Relaxed structures from a DFT study of a Si dangling bond (backed by three N) near the interface of Si3N4 on the polar faces of GaN

They can include metastable forms and reference structures, such as a clean host or a free molecule. Learned potentials proposed many of the starting structures, and made any amorphous part.

A periodic cell (Ga75H20N146Si50, charge -1), relaxed in HSE06:
291
Lattice="11.4786 0 0 -0.4415 11.4701 0 -0.2932 -0.2245 23.9293" pbc="T T T"
H 7.227 10.29 0.027
N 10.16 1.226 0.444
N 0.028 6.628 0.543
N 9.182 4.403 0.68
N 6.994 1.95 0.831
N 3.834 2.708 0.838
N 0.759 3.564 0.84
N 6.105 4.978 0.783
N 2.158 8.855 0.844
N 10.531 9.631 0.794
N 4.3 11.087 0.778
N 1.68 0.427 0.875
N 3.043 5.776 0.92
N 8.3 7.346 0.933
N 5.255 8.078 0.916
N 7.412 10.392 1.014
Ga 8.733 2.505 1.238
Ga 10.124 7.831 1.344
Ga 9.222 10.969 1.313
Ga 3.375 0.904 1.448
Ga 0.398 1.681 1.357
Ga 5.697 3.19 1.369
Ga 10.941 4.871 1.409
Ga 7.813 5.543 1.437
Ga 4.757 6.251 1.414
Ga 1.771 7.028 1.376
Ga 0.833 10.177 1.396
Ga 6.525 0.263 1.452
Ga 2.581 4.075 1.468
Ga 3.913 9.334 1.489
Ga 6.99 8.601 1.558
N 0.348 1.739 3.341
N 8.795 2.502 3.271
N 10.963 4.83 3.338
N 10.099 7.842 3.314
N 9.213 10.934 3.3
N 6.528 0.186 3.409
N 3.471 0.942 3.407
N 5.647 3.251 3.368
N 2.564 3.992 3.417
N 7.872 5.544 3.378
N 4.807 6.314 3.404
N 1.681 7.09 3.366
N 3.902 9.362 3.416
N 0.807 10.118 3.373
N 6.998 8.607 3.469
Ga 7.005 1.994 3.942
Ga 1.677 0.449 3.978
Ga 10.084 1.235 3.988
Ga 3.902 2.729 4.022
Ga 0.796 3.507 3.995
Ga 9.204 4.266 3.974
Ga 6.097 5.02 4.007
Ga 3.019 5.802 3.973
Ga -0.061 6.597 4.016
Ga 8.344 7.324 4.01
Ga 2.117 8.859 4.024
Ga 10.522 9.641 3.974
Ga 7.451 10.42 4.005
Ga 5.223 8.078 4.056
Ga 4.338 11.153 4.055
N 7.004 1.982 5.928
N 9.211 4.271 5.934
N 3.015 5.801 5.95
N 10.522 9.643 5.939
N 1.683 0.454 5.96
N 10.088 1.219 5.958
N 3.897 2.737 5.981
N 0.803 3.507 5.956
N 6.111 5.027 5.961
N -0.073 6.579 5.967
N 8.338 7.34 5.959
N 5.222 8.094 5.996
N 2.126 8.872 5.976
N 7.45 10.409 5.962
N 4.339 11.155 6.003
Ga 6.556 0.206 6.593
Ga 3.442 0.962 6.618
Ga 0.375 1.728 6.618
Ga 8.758 2.489 6.579
Ga 5.671 3.239 6.584
Ga 2.573 4.02 6.594
Ga 10.974 4.784 6.588
Ga 7.878 5.548 6.559
Ga 4.78 6.294 6.591
Ga 1.708 7.08 6.59
Ga 10.097 7.873 6.599
Ga 7 8.62 6.574
Ga 3.891 9.367 6.612
Ga 0.804 10.148 6.616
Ga 9.211 10.908 6.608
N 8.756 2.494 8.537
N 5.665 3.233 8.542
N 10.989 4.788 8.544
N 7.877 5.562 8.501
N 4.786 6.285 8.545
N 1.714 7.085 8.536
N 6.994 8.624 8.523
N 6.546 0.191 8.561
N 3.443 0.962 8.577
N 0.386 1.725 8.595
N 2.575 4.016 8.557
N 10.105 7.901 8.553
N 3.889 9.353 8.554
N 0.812 10.144 8.591
N 9.211 10.905 8.573
Ga 9.202 4.298 9.126
Ga -0.057 6.598 9.137
Ga 8.331 7.35 9.12
Ga 5.232 8.078 9.138
Ga 10.083 1.225 9.191
Ga 6.99 1.976 9.184
Ga 3.895 2.747 9.212
Ga 0.832 3.512 9.236
Ga 6.125 5.013 9.154
Ga 3.011 5.797 9.196
Ga 2.131 8.856 9.219
Ga 7.44 10.394 9.188
Ga 4.317 11.138 9.176
Ga 1.703 0.438 9.277
Ga 10.543 9.675 9.283
N 8.343 7.373 11.036
N 10.062 1.24 11.133
N 9.198 4.338 11.052
N 6.141 4.98 11.108
N 3.005 5.801 11.144
N -0.061 6.632 11.059
N 5.246 8.043 11.077
N 4.28 11.088 11.114
N 6.992 1.96 11.154
N 3.895 2.754 11.168
N 0.829 3.527 11.235
N 2.144 8.83 11.178
N 7.427 10.392 11.161
N 1.714 0.421 11.256
N 10.552 9.738 11.319
Ga 6.475 0.157 11.719
Ga 8.773 2.562 11.696
Ga 10.961 4.864 11.652
Ga 7.871 5.619 11.717
Ga 4.798 6.247 11.707
Ga 10.089 7.892 11.734
Ga 6.998 8.582 11.706
Ga 3.93 9.276 11.749
Ga 0.353 1.709 11.842
Ga 5.664 3.213 11.774
Ga 1.674 7.049 11.817
Ga 3.485 0.958 11.859
Ga 2.606 4.05 11.922
Ga 9.126 10.999 11.865
Ga 0.928 10.101 12.008
H 3.718 1.102 13.438
H 0.215 1.518 13.386
N 8.952 2.948 13.546
N 6.113 0.02 13.554
N 10.801 5.194 13.585
N 8.088 5.767 13.632
N 5.02 6.093 13.601
N 9.994 7.808 13.63
N 6.984 8.269 13.594
N 1.398 7.128 13.739
N 4.059 8.671 13.741
N 2.952 4.279 13.798
N 9.032 -0.004 13.937
N 5.579 3.127 13.872
H -0.012 4.53 14.009
N 1.567 9.808 13.959
H 6.549 3.384 14.086
Si 9.161 4.568 14.079
H 4.263 9.603 14.13
Si 8.4 7.408 14.155
Si 5.496 7.601 14.198
Si -0.22 6.83 14.267
Si 4.553 4.644 14.361
H 0.467 2.652 14.465
Si 2.384 8.331 14.486
H 9.328 10.972 14.488
Si 5.622 1.341 14.598
Si 6.966 11.183 14.625
Si 8.852 1.716 14.713
N 0.564 3.4 15.154
N 7.275 1.377 15.287
Si 2.184 3.914 15.274
Si 0.905 10.592 15.256
N 1.534 0.799 15.505
N 9.216 4.318 15.743
N 10.682 10.646 15.676
N 3.377 2.743 15.839
N 4.669 0.47 15.902
N 10.12 1.834 15.898
N 5.696 7.65 15.905
N 8.469 7.851 15.859
N 6.594 10.177 15.927
N -0.39 6.78 16.013
N 4.702 4.837 16.087
Si 10.627 3.457 16.173
N 2.809 8.034 16.171
Si -0.085 0.801 16.282
Si 3.033 1.182 16.276
H 9.049 5.098 16.363
N 1.954 5.257 16.402
Si 7.04 8.591 16.443
Si 9.807 7.575 16.904
Si 4.381 7.923 16.908
N 1.291 10.017 16.892
Si 5.279 10.871 16.929
Si 4.541 3.346 16.98
H 6.436 2.066 17.085
Si 3.447 5.396 17.214
Si 0.498 5.748 17.158
Si -0.359 10.194 17.298
N 4.245 9.578 17.511
N 11.081 4.209 17.611
Si 2.517 9.16 17.601
N 5.691 2.364 17.715
H 6.826 6.053 17.84
N 2.591 1.354 17.916
N 10.303 8.912 17.933
N -0.132 0.313 17.999
N 9.411 6.423 18.093
N 4.069 6.697 18.11
N 6.822 0.129 18.183
N 3.5 3.999 18.195
N 7.083 8.78 18.15
H 2.043 0.615 18.328
N 0.611 6.751 18.583
H 8.699 2.156 18.824
Si 7.937 5.982 18.804
Si 2.717 2.714 18.945
Si 7.359 10.375 18.881
Si 10.068 3.892 19.049
N 9.67 2.209 19.109
Si 5.851 1.299 19.173
N 8.37 4.419 19.331
N 2.118 8.845 19.331
Si 10.374 0.683 19.417
Si 10.581 6.507 19.382
N 8.981 10.677 19.483
Si 10.108 9.295 19.636
Si 6.514 8.127 19.719
Si 4.304 6.263 19.849
Si 1.616 7.261 19.935
N 4.977 -0.11 19.96
N 3.935 2.237 20.041
N 1.372 3.026 19.996
N 10.961 4.968 20.071
N 5.442 4.882 20.153
N 7.513 6.867 20.24
N 2.574 5.859 20.267
N 9.905 7.771 20.317
N 4.906 7.93 20.259
N 6.653 9.752 20.321
N 6.437 2.462 20.381
N 2.151 0.32 20.502
Si 7.147 4.03 20.472
Si 1.16 4.656 20.624
N -0.019 9.892 20.574
Si 1.728 10.06 20.577
Si 3.789 0.71 20.802
Si 4.93 3.354 20.794
Si 4.79 9.723 20.808
N 11.001 0.929 21.132
Si 1.142 1.594 21.065
H -0.377 10.704 21.091
N 0.705 7.357 21.544
Si 8.698 7.369 21.474
H 0.152 8.211 21.49
N 3.14 9.875 21.678
Si 7.272 10.094 21.918
N 8.379 0.283 22.141
N 7.386 4.311 22.158
N 0.785 4.824 22.329
N 8.227 8.756 22.316
H 7.568 0.847 22.413
N 4.47 3.647 22.402
N 9.561 6.031 22.36
N 5.538 10.147 22.403
N 4.07 0.934 22.475
Si 9.814 1.26 22.503
N 10.135 3.026 22.528
N 1.667 2.281 22.554
Si -0.162 6.228 22.642
Si 8.953 4.392 22.821
Si 5.648 5.045 22.884
Si 3.434 2.418 23.041
Si 0.38 3.344 23.044
Si 4.056 10.824 22.956
H 10.164 9.389 23.705
H 5.014 7.822 23.824
H 1.921 8.628 23.753
H 7.937 7.26 23.852

A periodic cell (Ga150H41N292Si100, charge +1), relaxed in HSE06:
583
Lattice="11.0371 11.4701 0 -11.9201 11.4701 0 -0.2932 -0.2245 23.9293" pbc="T T T"
H 7.228 10.314 0.021
N -1.78 12.718 0.438
N 9.71 12.703 0.447
N 0.029 6.636 0.538
N -0.402 18.109 0.532
N -5.021 13.772 0.578
N -2.303 4.422 0.681
N -2.689 15.893 0.688
N 0.74 3.565 0.835
N 2.167 8.856 0.826
N -0.945 9.653 0.782
N -7.179 11.102 0.763
N 4.304 11.082 0.775
N 6.552 13.439 0.814
N 3.41 14.185 0.835
N 0.348 15.041 0.838
N -5.747 16.368 0.773
N 5.693 16.464 0.755
N 1.731 20.343 0.835
N -1.393 21.105 0.787
N 3.048 5.757 0.868
N -3.182 7.399 0.921
N -6.21 8.101 0.885
N 5.273 8.062 0.854
N -10.258 11.898 0.855
N 1.241 11.908 0.852
N -8.126 14.16 0.876
N 2.624 17.258 0.882
N -3.617 18.818 0.925
N 7.41 10.401 1.009
N -4.075 10.5 0.974
Ga -3.146 14.031 1.232
Ga 4.773 6.23 1.312
Ga -1.343 7.853 1.345
Ga -2.237 10.993 1.323
Ga 9.221 10.974 1.319
Ga -5.428 11.837 1.318
Ga 8.293 13.979 1.253
Ga -1.788 19.31 1.349
Ga 0.384 1.68 1.368
Ga -0.541 4.886 1.413
Ga -3.636 5.59 1.449
Ga 1.785 7.029 1.359
Ga 0.845 10.185 1.388
Ga 2.937 12.373 1.448
Ga -0.029 13.163 1.36
Ga 5.258 14.653 1.408
Ga -0.924 16.363 1.421
Ga 4.322 17.746 1.411
Ga 1.349 18.512 1.365
Ga 0.383 21.648 1.395
Ga 2.535 4.084 1.471
Ga -4.486 8.671 1.536
Ga -7.557 9.345 1.499
Ga 3.923 9.326 1.48
Ga 6.085 11.745 1.452
Ga -8.583 12.348 1.478
Ga 2.166 15.56 1.468
Ga -4.062 17.033 1.465
Ga 6.997 8.611 1.551
Ga -6.404 14.707 1.642
N -3.155 13.98 3.222
N 0.348 1.747 3.343
N -2.684 2.516 3.27
N -0.518 4.842 3.334
N 4.824 6.31 3.33
N 1.692 7.092 3.343
N -1.373 7.859 3.305
N 9.215 10.942 3.298
N -2.259 10.954 3.289
N -5.39 11.745 3.289
N -0.092 13.225 3.332
N -0.947 16.308 3.338
N 1.253 18.57 3.35
N -1.814 19.318 3.31
N 2.558 4.004 3.413
N -3.606 5.571 3.37
N -6.658 6.333 3.38
N -4.48 8.651 3.439
N -7.564 9.384 3.411
N 3.911 9.362 3.399
N 0.813 10.129 3.358
N 6.089 11.671 3.402
N -8.46 12.423 3.418
N 3.032 12.422 3.399
N 5.214 14.742 3.367
N 2.136 15.479 3.408
N -4.042 17.023 3.385
N 0.367 21.595 3.366
N 7.001 8.612 3.454
N -6.293 14.731 3.494
Ga 0.785 3.518 4.005
Ga -2.276 4.282 3.979
Ga 3.032 5.814 3.965
Ga -0.053 6.609 4.013
Ga -3.132 7.358 4.004
Ga 5.226 8.076 4.04
Ga 2.122 8.865 4.015
Ga -0.948 9.654 3.974
Ga 7.45 10.429 4.006
Ga -4.034 10.465 3.969
Ga -7.126 11.18 4.034
Ga -10.257 11.919 4
Ga 1.241 11.927 3.982
Ga -1.83 12.719 3.98
Ga 9.64 12.713 3.995
Ga -4.901 13.476 4.006
Ga 6.569 13.473 3.957
Ga 3.465 14.208 4.027
Ga 0.371 14.988 4
Ga -2.704 15.749 3.976
Ga -5.815 16.543 4.048
Ga 5.662 16.511 4.017
Ga 2.588 17.286 3.979
Ga -0.49 18.081 4.02
Ga -3.566 18.814 4.02
Ga 1.681 20.342 4.025
Ga -1.397 21.12 3.98
Ga -6.245 8.097 4.052
Ga 4.342 11.157 4.051
Ga -8.077 14.198 4.091
N -2.269 4.283 5.929
N 3.024 5.809 5.936
N -3.14 7.358 5.945
N -0.955 9.656 5.93
N -4.036 10.436 5.925
N -1.833 12.706 5.939
N -4.911 13.462 5.946
N 6.564 13.46 5.928
N -2.706 15.744 5.923
N 2.582 17.282 5.943
N -1.395 21.12 5.937
N -1.39 1.227 5.957
N 0.803 3.516 5.957
N -5.364 5.039 5.957
N -0.068 6.589 5.958
N -6.25 8.104 5.982
N 5.224 8.093 5.977
N -9.347 8.882 5.969
N 2.128 8.879 5.962
N 7.451 10.414 5.957
N -7.126 11.172 5.979
N 4.341 11.16 5.993
N -10.237 11.93 5.967
N 1.244 11.932 5.953
N -8.032 14.215 6.014
N 3.461 14.215 5.975
N 0.369 14.986 5.951
N -5.806 16.513 5.976
N -0.507 18.058 5.963
N -3.577 18.817 5.958
Ga 0.374 1.736 6.629
Ga -2.719 2.499 6.585
Ga 2.564 4.038 6.614
Ga -0.506 4.796 6.592
Ga -3.597 5.564 6.56
Ga -6.694 6.306 6.596
Ga 4.777 6.308 6.609
Ga 1.711 7.089 6.589
Ga -1.378 7.884 6.596
Ga -4.475 8.639 6.565
Ga 6.999 8.626 6.576
Ga -7.581 9.379 6.605
Ga 3.894 9.372 6.607
Ga -10.675 10.152 6.625
Ga 0.807 10.155 6.615
Ga -2.27 10.92 6.596
Ga 9.211 10.914 6.612
Ga -5.362 11.682 6.612
Ga 6.116 11.681 6.597
Ga -8.479 12.429 6.634
Ga 3.005 12.438 6.618
Ga -0.061 13.207 6.618
Ga -3.151 13.97 6.598
Ga -6.253 14.724 6.604
Ga 5.233 14.719 6.59
Ga 2.139 15.499 6.598
Ga -0.938 16.263 6.59
Ga -4.032 17.028 6.571
Ga 1.273 18.56 6.595
Ga -1.818 19.352 6.606
N -2.721 2.5 8.537
N -0.49 4.794 8.542
N -3.6 5.571 8.496
N -6.691 6.293 8.542
N 1.716 7.089 8.531
N -1.372 7.907 8.544
N -4.482 8.636 8.509
N 6.994 8.627 8.52
N -7.586 9.362 8.544
N 3.892 9.356 8.546
N -3.162 13.97 8.541
N -6.254 14.71 8.549
N 5.225 14.71 8.54
N -0.93 16.263 8.54
N -4.039 17.036 8.504
N 1.275 18.561 8.535
N 0.387 1.73 8.599
N 2.573 4.024 8.566
N 4.785 6.29 8.552
N -10.665 10.149 8.593
N 0.815 10.149 8.585
N -2.268 10.913 8.558
N 9.212 10.91 8.572
N -5.373 11.668 8.564
N 6.105 11.666 8.558
N -8.474 12.434 8.583
N 3.004 12.437 8.572
N -0.055 13.2 8.589
N 2.136 15.492 8.554
N -1.813 19.375 8.553
Ga -2.277 4.304 9.128
Ga -0.056 6.604 9.138
Ga -3.146 7.359 9.117
Ga -6.243 8.086 9.136
Ga 5.233 8.084 9.146
Ga -2.713 15.774 9.135
Ga -0.496 18.073 9.141
Ga -3.587 18.827 9.126
Ga -1.395 1.229 9.196
Ga 0.829 3.517 9.246
Ga -5.351 5.02 9.154
Ga 3.01 5.804 9.208
Ga -9.345 8.861 9.221
Ga 2.133 8.86 9.218
Ga -4.035 10.399 9.191
Ga 7.441 10.398 9.19
Ga -7.16 11.14 9.185
Ga 4.319 11.141 9.175
Ga -1.833 12.698 9.193
Ga -4.928 13.453 9.195
Ga 6.55 13.45 9.187
Ga -8.027 14.222 9.221
Ga 3.456 14.222 9.213
Ga 0.393 14.986 9.237
Ga -5.793 16.491 9.164
Ga 2.572 17.272 9.199
Ga -0.935 9.681 9.277
Ga -10.217 11.912 9.286
Ga 1.265 11.913 9.277
Ga -1.377 21.15 9.288
N -3.135 7.376 11.032
N -3.577 18.844 11.04
N -1.415 1.241 11.136
N -2.28 4.337 11.052
N -5.336 4.981 11.104
N -0.059 6.633 11.057
N -6.231 8.044 11.073
N 5.246 8.043 11.082
N -7.198 11.088 11.117
N 4.281 11.087 11.111
N -1.856 12.71 11.132
N -2.72 15.807 11.056
N -5.778 16.451 11.113
N 2.564 17.272 11.144
N -0.502 18.102 11.06
N 0.829 3.528 11.24
N 3.006 5.802 11.152
N -9.333 8.831 11.178
N 2.146 8.83 11.176
N -4.049 10.393 11.159
N 7.429 10.39 11.16
N -4.927 13.43 11.159
N 6.551 13.429 11.154
N -8.024 14.226 11.175
N 3.455 14.225 11.167
N 0.388 14.997 11.232
N -0.926 9.74 11.312
N -10.203 11.895 11.263
N 1.276 11.894 11.256
N -1.367 21.209 11.32
Ga -2.705 2.562 11.698
Ga -0.519 4.866 11.653
Ga -3.606 5.62 11.713
Ga -6.68 6.246 11.704
Ga 4.798 6.247 11.714
Ga -1.388 7.894 11.731
Ga -4.48 8.582 11.704
Ga 6.998 8.583 11.711
Ga -7.547 9.275 11.749
Ga -5.443 11.625 11.72
Ga 6.035 11.624 11.718
Ga -3.144 14.031 11.7
Ga -0.957 16.334 11.655
Ga -4.047 17.089 11.72
Ga -1.83 19.363 11.738
Ga 0.352 1.711 11.848
Ga 1.673 7.051 11.819
Ga 3.931 9.277 11.751
Ga -0.086 13.181 11.842
Ga -6.254 14.685 11.78
Ga 5.225 14.684 11.772
Ga 1.232 18.52 11.817
Ga 2.605 4.051 11.93
Ga -2.349 10.998 11.863
Ga 9.127 10.999 11.866
Ga -8.431 12.43 11.864
Ga 3.049 12.43 11.857
Ga 2.165 15.52 11.92
Ga -10.55 10.103 12.008
Ga 0.93 10.101 12.003
H 0.217 1.516 13.393
H -8.174 12.58 13.448
H 3.301 12.577 13.441
H -0.228 12.989 13.385
N -2.531 2.943 13.551
N -0.68 5.19 13.587
N -3.392 5.764 13.628
N -6.463 6.084 13.6
N 5.018 6.083 13.61
N -1.483 7.806 13.628
N -4.497 8.265 13.593
N 6.982 8.264 13.6
N -5.812 11.477 13.554
N 5.67 11.472 13.553
N -2.971 14.411 13.552
N -1.121 16.658 13.589
N -3.833 17.232 13.635
N -1.928 19.275 13.634
N 1.399 7.121 13.743
N -7.422 8.666 13.74
N 4.058 8.664 13.747
N 0.953 18.598 13.741
N 2.952 4.266 13.81
N 2.507 15.737 13.8
N -2.893 11.462 13.939
N 8.587 11.462 13.94
N -6.343 14.591 13.878
N 5.136 14.589 13.87
H -0.013 4.527 14.008
N -9.912 9.813 13.962
N 1.571 9.803 13.959
H -0.454 15.996 14.011
Si -2.322 4.564 14.078
Si -3.078 7.403 14.147
H -7.212 9.599 14.124
H 4.265 9.597 14.13
H -5.373 14.844 14.097
H 6.105 14.843 14.089
Si -2.762 16.032 14.081
Si -5.985 7.592 14.191
Si 5.495 7.593 14.2
Si -3.522 18.871 14.155
Si -0.22 6.826 14.264
Si -0.664 18.296 14.268
Si -7.366 16.104 14.369
Si 4.111 16.102 14.357
H 0.459 2.652 14.469
Si 2.385 8.325 14.486
H -2.155 10.966 14.486
H 9.326 10.968 14.488
H 0.012 14.118 14.465
Si 1.939 19.803 14.479
Si -4.516 11.174 14.623
Si 6.964 11.171 14.626
Si -6.31 12.801 14.588
Si 5.17 12.797 14.585
Si -3.077 13.178 14.716
Si 8.402 13.179 14.715
N 0.559 3.394 15.163
N 0.116 14.857 15.163
Si 2.18 3.903 15.281
Si -10.578 10.594 15.259
Si 0.906 10.588 15.252
N -4.656 12.837 15.292
N 6.823 12.835 15.289
Si 1.738 15.368 15.272
N -10.391 12.269 15.533
N 1.089 12.264 15.508
N -2.269 4.317 15.744
N -0.796 10.638 15.675
N -2.711 15.781 15.747
N -1.243 22.113 15.68
N 2.931 14.201 15.848
N -1.372 1.83 15.912
N -5.785 7.636 15.902
N 5.694 7.633 15.912
N -3.009 7.844 15.854
N -4.889 10.162 15.923
N 6.593 10.161 15.93
N -7.257 11.93 15.911
N 4.223 11.925 15.904
N -1.814 13.295 15.913
N -8.549 14.205 15.862
N -3.455 19.307 15.863
N -0.388 6.773 16.014
N -0.838 18.237 16.018
N -7.215 16.291 16.102
N 4.262 16.291 16.088
Si -0.861 3.454 16.173
N -8.672 8.033 16.167
N 2.81 8.025 16.179
Si -1.303 14.918 16.175
Si -0.096 0.797 16.291
Si -0.53 12.265 16.278
Si -8.891 12.644 16.299
Si 2.588 12.638 16.279
H -2.433 5.103 16.356
N 1.954 5.242 16.419
Si -4.44 8.575 16.43
Si 7.037 8.573 16.442
H -2.876 16.566 16.36
N 1.507 16.71 16.406
Si -1.671 7.572 16.894
Si -7.101 7.917 16.896
Si 4.382 7.914 16.912
N -10.192 10.015 16.895
N 1.297 10.018 16.893
Si -6.206 10.851 16.91
Si 5.276 10.854 16.918
Si -2.12 19.03 16.904
Si -7.385 14.803 16.996
Si 4.097 14.799 16.982
H -5.513 13.504 17.067
H 5.975 13.506 17.064
Si 3.449 5.385 17.219
Si 0.494 5.741 17.158
Si 3.004 16.851 17.202
Si 0.05 17.205 17.155
Si -0.355 10.187 17.293
Si -0.806 21.654 17.298
N -7.231 9.566 17.523
N 4.25 9.566 17.528
N -0.412 4.207 17.616
Si -8.967 9.151 17.59
Si 2.517 9.152 17.598
N -0.855 15.668 17.621
N -6.228 13.815 17.73
N 5.25 13.811 17.718
H -4.669 6.05 17.851
N -1.166 8.902 17.932
N 2.156 12.815 17.925
H -5.117 17.484 17.873
N -1.62 20.368 17.936
N -0.142 0.301 18.01
N -0.575 11.774 18
N -9.3 12.822 17.955
N -2.077 6.428 18.092
N 4.075 6.684 18.12
N -4.388 8.757 18.145
N -2.527 17.879 18.102
N 3.621 18.158 18.096
N 3.512 3.996 18.224
N 7.083 8.748 18.16
N -5.07 11.573 18.167
N 6.406 11.576 18.176
N 3.065 15.463 18.204
H 1.609 12.075 18.335
H -9.854 12.084 18.36
N 0.607 6.735 18.593
H -3.146 13.595 18.63
N 0.159 18.202 18.587
H 8.3 13.604 18.68
Si -3.545 5.988 18.8
Si -3.992 17.439 18.822
Si -4.1 10.347 18.864
Si 7.366 10.345 18.88
Si 2.245 14.187 18.937
Si -9.244 14.204 18.963
N -1.827 2.199 19.124
Si -1.415 3.881 19.051
Si -6.003 12.722 19.139
N -2.266 13.663 19.132
Si -1.847 15.345 19.065
Si 5.465 12.736 19.151
N -3.12 4.422 19.338
N -9.371 8.834 19.321
N 2.119 8.833 19.334
Si -1.115 0.673 19.421
Si -0.91 6.509 19.376
Si -1.541 12.14 19.414
N -3.558 15.884 19.391
Si -1.351 17.968 19.38
N -2.492 10.661 19.482
N 8.976 10.66 19.499
Si -1.36 9.289 19.628
Si -1.816 20.754 19.634
Si -4.973 8.118 19.707
Si 6.503 8.107 19.726
Si 4.284 6.254 19.846
Si 3.84 17.735 19.813
Si 1.61 7.253 19.938
Si 1.165 18.724 19.927
N 1.276 3.02 19.964
N -6.952 11.412 19.951
N 4.548 11.388 19.958
N 0.876 14.493 19.969
N -0.555 4.974 20.081
N 3.39 13.748 20.116
N -0.978 16.435 20.086
N -8.157 13.801 20.213
N -6.486 16.353 20.247
N 4.991 16.366 20.173
N 2.566 5.844 20.281
N -3.976 6.86 20.251
N -1.579 7.772 20.319
N -6.579 7.917 20.255
N 4.901 7.904 20.291
N 6.644 9.736 20.321
N -4.844 9.753 20.302
N 2.128 17.323 20.265
N -4.425 18.31 20.269
N -2.025 19.23 20.319
Si -4.363 4.037 20.434
N -5.527 13.908 20.372
N 5.965 13.941 20.362
N -9.788 11.774 20.499
N 1.712 11.779 20.506
Si -4.807 15.474 20.47
Si 1.113 4.649 20.613
N -0.016 9.883 20.578
Si -9.767 10.046 20.561
Si 1.729 10.053 20.572
Si 0.702 16.121 20.61
N -0.472 21.346 20.583
Si -6.704 9.721 20.779
Si 4.788 9.726 20.805
Si -8.163 12.204 20.799
Si 3.346 12.19 20.801
Si -7.011 14.818 20.819
Si 4.464 14.825 20.752
N -0.49 0.924 21.145
Si 1.126 1.591 21.05
H -0.374 10.691 21.098
N -0.911 12.398 21.133
Si 0.71 13.064 21.05
H -0.827 22.159 21.1
Si -2.785 7.377 21.467
N 0.699 7.355 21.549
H 0.156 8.216 21.494
Si -3.225 18.833 21.471
N 0.255 18.823 21.541
H -0.289 19.683 21.491
N -8.348 9.835 21.65
N 3.147 9.877 21.671
Si -4.224 10.09 21.898
Si 7.268 10.077 21.918
H -4.341 12.385 21.971
N -3.543 11.758 22.098
N -4.114 4.301 22.17
N 7.929 11.735 22.155
N -4.462 15.513 22.24
N 0.766 4.822 22.324
N 8.206 8.727 22.33
N -3.278 8.754 22.321
N 0.355 16.297 22.323
N -1.937 6.031 22.363
N -5.96 10.132 22.384
N 5.537 10.13 22.406
N 4.086 15.098 22.41
N -2.372 17.47 22.354
Si -1.676 1.249 22.506
N 1.672 2.297 22.543
N -1.364 3.027 22.526
N -7.909 12.328 22.49
H 7.123 12.278 22.48
N 3.651 12.399 22.475
Si -2.095 12.725 22.485
N 1.263 13.764 22.535
N -1.732 14.486 22.532
N -7.245 14.882 22.524
H -5.99 6.118 22.554
Si -0.17 6.233 22.641
Si -0.595 17.697 22.636
Si -2.512 4.398 22.835
Si -2.865 15.834 22.84
Si -7.459 10.765 22.933
Si 5.348 16.193 22.931
Si 0.366 3.348 23.042
Si 4.061 10.818 22.955
Si 3.008 13.867 23.043
Si -0.014 14.816 23.046
Si -8.519 13.793 23.075
Si -5.739 15.037 23.348
H 1.927 8.634 23.736
H -1.307 9.409 23.693
H 1.489 20.115 23.745
H -1.757 20.865 23.698
H -3.518 7.322 23.84
H -6.474 7.924 23.796
H 5.031 7.947 23.769
H -3.961 18.743 23.844
H -4.475 10.128 23.914
